Relaxed structures from a DFT study of SiClF2 adsorbed on Si-terminated hexagonal MoSi2(10-11)

They can include metastable forms and reference structures, such as a clean host or a free molecule. Learned potentials proposed many of the starting structures, and made any amorphous part.

A slab (ClF2Mo18Si43), relaxed in rev-vdW-DF2 with the first 27 atoms held:
64
Lattice="10.3614 0 0 -1.1248 10.3002 0 0 0 22.5" pbc="T T F"
Si 4.466 0.665 6
Si 9.451 2.389 6.018
Si 7.545 4.098 6
Si 2.169 5.822 6.018
Si 0.262 7.532 6
Si 5.248 9.255 6.018
Si 1.502 1.751 6.596
Si 4.58 5.184 6.596
Si 7.659 8.617 6.596
Si 7.383 1.099 7.139
Mo 5.476 2.832 7.148
Si 0.1 4.532 7.139
Mo 8.555 6.265 7.148
Si 3.179 7.965 7.139
Mo 1.273 9.699 7.148
Mo 9.818 0.487 7.717
Mo 2.536 3.92 7.717
Mo 5.614 7.354 7.717
Si 3.408 1.566 8.296
Mo 8.417 3.292 8.287
Si 6.487 4.999 8.296
Mo 1.134 6.726 8.287
Si -0.796 8.433 8.296
Mo 4.213 10.159 8.287
Si 0.491 2.657 8.839
Si 3.57 6.09 8.839
Si 6.649 9.524 8.839
Si 1.398 0.37 9.372
Si 6.371 2.104 9.434
Si 4.45 3.81 9.379
Si 9.444 5.533 9.432
Si 7.552 7.236 9.376
Si 2.163 8.967 9.425
Si 8.789 1.464 10.044
Si 1.49 4.915 10.087
Si 4.57 8.338 10.077
Mo 2.358 2.556 10.471
Mo 5.423 5.981 10.477
Mo 8.508 9.419 10.48
Si 4.28 0.839 10.594
Si 7.351 4.276 10.618
Si 0.07 7.7 10.586
Mo 6.707 0.186 11.152
Mo 9.799 3.611 11.172
Mo 2.5 7.06 11.178
Mo 8.341 6.487 11.618
Mo 1.063 9.912 11.614
Mo 5.278 3.042 11.701
Si 0.31 1.26 11.822
Si 3.404 4.724 11.85
Si 6.473 8.145 11.852
Si 7.728 2.339 12.174
Si 0.375 5.846 12.237
Si 3.473 9.259 12.218
Si 8.765 0 12.85
Si 3.102 1.704 12.802
Si 1.507 3.484 12.826
Si 6.286 5.247 12.841
Si 4.567 6.918 12.83
Si 9.391 8.609 12.835
Si 5.568 2.525 14.189
F 5.372 0.994 14.698
F 7.134 2.729 14.684
Cl 4.533 3.65 15.603

A slab (ClF2Mo18Si43), relaxed in rev-vdW-DF2 with the first 27 atoms held:
64
Lattice="10.3614 0 0 -1.1248 10.3002 0 0 0 22.5" pbc="T T F"
Si 4.466 0.665 6
Si 9.451 2.389 6.018
Si 7.545 4.098 6
Si 2.169 5.822 6.018
Si 0.262 7.532 6
Si 5.248 9.255 6.018
Si 1.502 1.751 6.596
Si 4.58 5.184 6.596
Si 7.659 8.617 6.596
Si 7.383 1.099 7.139
Mo 5.476 2.832 7.148
Si 0.1 4.532 7.139
Mo 8.555 6.265 7.148
Si 3.179 7.965 7.139
Mo 1.273 9.699 7.148
Mo 9.818 0.487 7.717
Mo 2.536 3.92 7.717
Mo 5.614 7.354 7.717
Si 3.408 1.566 8.296
Mo 8.417 3.292 8.287
Si 6.487 4.999 8.296
Mo 1.134 6.726 8.287
Si -0.796 8.433 8.296
Mo 4.213 10.159 8.287
Si 0.491 2.657 8.839
Si 3.57 6.09 8.839
Si 6.649 9.524 8.839
Si 4.457 3.82 9.345
Si 1.392 0.369 9.372
Si 6.369 2.088 9.431
Si 9.435 5.537 9.421
Si 7.545 7.234 9.372
Si 2.165 8.968 9.417
Si 8.777 1.476 10.074
Si 1.483 4.907 10.073
Si 4.57 8.348 10.084
Mo 2.372 2.55 10.495
Mo 5.421 5.984 10.471
Mo 8.503 9.417 10.472
Si 4.269 0.836 10.605
Si 7.344 4.247 10.648
Si 0.061 7.692 10.569
Mo 9.807 3.636 11.13
Mo 6.71 0.191 11.185
Mo 2.495 7.069 11.17
Mo 5.249 3.069 11.637
Mo 8.341 6.478 11.607
Mo 1.037 9.89 11.606
Si 0.254 1.26 11.844
Si 3.391 4.741 11.827
Si 6.472 8.133 11.848
Si 0.374 5.866 12.234
Si 3.457 9.26 12.221
Si 7.631 2.382 12.348
Si 1.456 3.548 12.776
Si 6.272 5.248 12.835
Si 4.546 6.914 12.826
Si 9.379 8.585 12.817
Si 7.647 10.27 12.832
Si 2.844 1.616 12.913
Si 4.906 2.495 13.99
Cl 8.189 2.899 14.357
F 5.481 1.223 14.792
F 4.565 3.515 15.183

A slab (ClF2Mo18Si43), relaxed in rev-vdW-DF2 with the first 27 atoms held:
64
Lattice="10.3614 0 0 -1.1248 10.3002 0 0 0 22.5" pbc="T T F"
Si 4.466 0.665 6
Si 9.451 2.389 6.018
Si 7.545 4.098 6
Si 2.169 5.822 6.018
Si 0.262 7.532 6
Si 5.248 9.255 6.018
Si 1.502 1.751 6.596
Si 4.58 5.184 6.596
Si 7.659 8.617 6.596
Si 7.383 1.099 7.139
Mo 5.476 2.832 7.148
Si 0.1 4.532 7.139
Mo 8.555 6.265 7.148
Si 3.179 7.965 7.139
Mo 1.273 9.699 7.148
Mo 9.818 0.487 7.717
Mo 2.536 3.92 7.717
Mo 5.614 7.354 7.717
Si 3.408 1.566 8.296
Mo 8.417 3.292 8.287
Si 6.487 4.999 8.296
Mo 1.134 6.726 8.287
Si -0.796 8.433 8.296
Mo 4.213 10.159 8.287
Si 0.491 2.657 8.839
Si 3.57 6.09 8.839
Si 6.649 9.524 8.839
Si 1.398 0.369 9.374
Si 6.369 2.102 9.435
Si 4.451 3.813 9.362
Si 9.441 5.532 9.43
Si 7.552 7.232 9.375
Si 2.164 8.968 9.424
Si 8.791 1.46 10.039
Si 1.492 4.912 10.082
Si 4.573 8.339 10.077
Mo 2.362 2.553 10.48
Mo 5.424 5.978 10.474
Mo 8.51 9.415 10.478
Si 4.28 0.834 10.59
Si 7.351 4.261 10.635
Si 0.069 7.699 10.582
Mo 6.713 0.187 11.163
Mo 9.804 3.615 11.168
Mo 2.499 7.064 11.175
Mo 8.342 6.481 11.617
Mo 1.062 9.911 11.618
Mo 5.265 3.043 11.671
Si 0.298 1.262 11.823
Si 3.397 4.725 11.844
Si 6.471 8.135 11.85
Si 0.38 5.847 12.229
Si 3.475 9.264 12.216
Si 7.732 2.34 12.25
Si 3.085 1.703 12.826
Si 1.509 3.496 12.824
Si 6.276 5.257 12.83
Si 4.549 6.915 12.827
Si 9.4 8.592 12.831
Si 7.656 10.268 12.831
Si 5.64 2.476 14.048
F 7.467 2.573 14.156
F 5.598 0.988 14.681
Cl 5.145 3.646 15.681

A slab (ClF2Mo18Si43), relaxed in rev-vdW-DF2 with the first 27 atoms held:
64
Lattice="10.3614 0 0 -1.1248 10.3002 0 0 0 22.5" pbc="T T F"
Si 4.466 0.665 6
Si 9.451 2.389 6.018
Si 7.545 4.098 6
Si 2.169 5.822 6.018
Si 0.262 7.532 6
Si 5.248 9.255 6.018
Si 1.502 1.751 6.596
Si 4.58 5.184 6.596
Si 7.659 8.617 6.596
Si 7.383 1.099 7.139
Mo 5.476 2.832 7.148
Si 0.1 4.532 7.139
Mo 8.555 6.265 7.148
Si 3.179 7.965 7.139
Mo 1.273 9.699 7.148
Mo 9.818 0.487 7.717
Mo 2.536 3.92 7.717
Mo 5.614 7.354 7.717
Si 3.408 1.566 8.296
Mo 8.417 3.292 8.287
Si 6.487 4.999 8.296
Mo 1.134 6.726 8.287
Si -0.796 8.433 8.296
Mo 4.213 10.159 8.287
Si 0.491 2.657 8.839
Si 3.57 6.09 8.839
Si 6.649 9.524 8.839
Si 1.371 0.377 9.381
Si 6.364 2.099 9.433
Si 4.473 3.802 9.377
Si 9.446 5.534 9.425
Si 7.556 7.237 9.371
Si 2.169 8.971 9.431
Si 4.584 8.333 10.046
Si 8.773 1.482 10.088
Si 1.492 4.902 10.073
Mo 2.343 2.546 10.48
Mo 5.43 5.987 10.481
Mo 8.516 9.424 10.471
Si 4.274 0.84 10.619
Si 7.351 4.267 10.586
Si 0.075 7.707 10.595
Mo 2.504 7.053 11.139
Mo 6.722 0.177 11.175
Mo 9.781 3.627 11.179
Mo 5.26 3.056 11.619
Mo 8.345 6.48 11.611
Mo 1.077 9.903 11.707
Si 6.469 8.126 11.816
Si 0.327 1.29 11.855
Si 3.392 4.716 11.854
Si 7.654 2.414 12.237
Si 0.394 5.825 12.21
Si 3.526 9.2 12.177
Si 8.795 0.049 12.828
Si 3.208 1.815 12.839
Si 1.488 3.488 12.833
Si 6.313 5.179 12.838
Si 9.256 8.564 12.802
Si 4.555 6.87 12.852
Si 1.308 9.447 14.214
F 2.805 9.768 14.806
Cl 1.121 7.483 15.005
F 1.503 0.016 15.204

A slab (ClF2Mo18Si43), relaxed in rev-vdW-DF2 with the first 27 atoms held:
64
Lattice="10.3614 0 0 -1.1248 10.3002 0 0 0 22.5" pbc="T T F"
Si 4.466 0.665 6
Si 9.451 2.389 6.018
Si 7.545 4.098 6
Si 2.169 5.822 6.018
Si 0.262 7.532 6
Si 5.248 9.255 6.018
Si 1.502 1.751 6.596
Si 4.58 5.184 6.596
Si 7.659 8.617 6.596
Si 7.383 1.099 7.139
Mo 5.476 2.832 7.148
Si 0.1 4.532 7.139
Mo 8.555 6.265 7.148
Si 3.179 7.965 7.139
Mo 1.273 9.699 7.148
Mo 9.818 0.487 7.717
Mo 2.536 3.92 7.717
Mo 5.614 7.354 7.717
Si 3.408 1.566 8.296
Mo 8.417 3.292 8.287
Si 6.487 4.999 8.296
Mo 1.134 6.726 8.287
Si -0.796 8.433 8.296
Mo 4.213 10.159 8.287
Si 0.491 2.657 8.839
Si 3.57 6.09 8.839
Si 6.649 9.524 8.839
Si 1.388 0.372 9.373
Si 6.36 2.108 9.436
Si 4.469 3.808 9.368
Si 9.435 5.541 9.424
Si 7.545 7.234 9.377
Si 2.159 8.973 9.432
Si 8.769 1.483 10.097
Si 1.482 4.917 10.079
Si 4.564 8.35 10.087
Mo 2.336 2.56 10.475
Mo 5.423 5.992 10.464
Mo 8.497 9.42 10.47
Si 4.268 0.85 10.586
Si 7.349 4.24 10.639
Si 0.07 7.709 10.594
Mo 9.799 3.643 11.149
Mo 6.704 0.192 11.179
Mo 2.504 7.064 11.186
Mo 5.243 3.065 11.599
Mo 8.337 6.478 11.619
Mo 1.047 9.925 11.615
Si 0.304 1.287 11.842
Si 3.387 4.715 11.809
Si 6.477 8.14 11.836
Si 0.386 5.836 12.224
Si 3.454 9.304 12.234
Si 7.638 2.385 12.382
Si 3.23 1.734 12.836
Si 1.486 3.44 12.822
Si 6.257 5.174 12.809
Si 4.558 6.888 12.817
Si 9.382 8.597 12.825
Si 7.645 10.283 12.804
Si 8.064 2.612 14.69
F 9.578 2.342 15.144
F 7.751 4.081 15.255
Cl 6.863 1.313 15.742
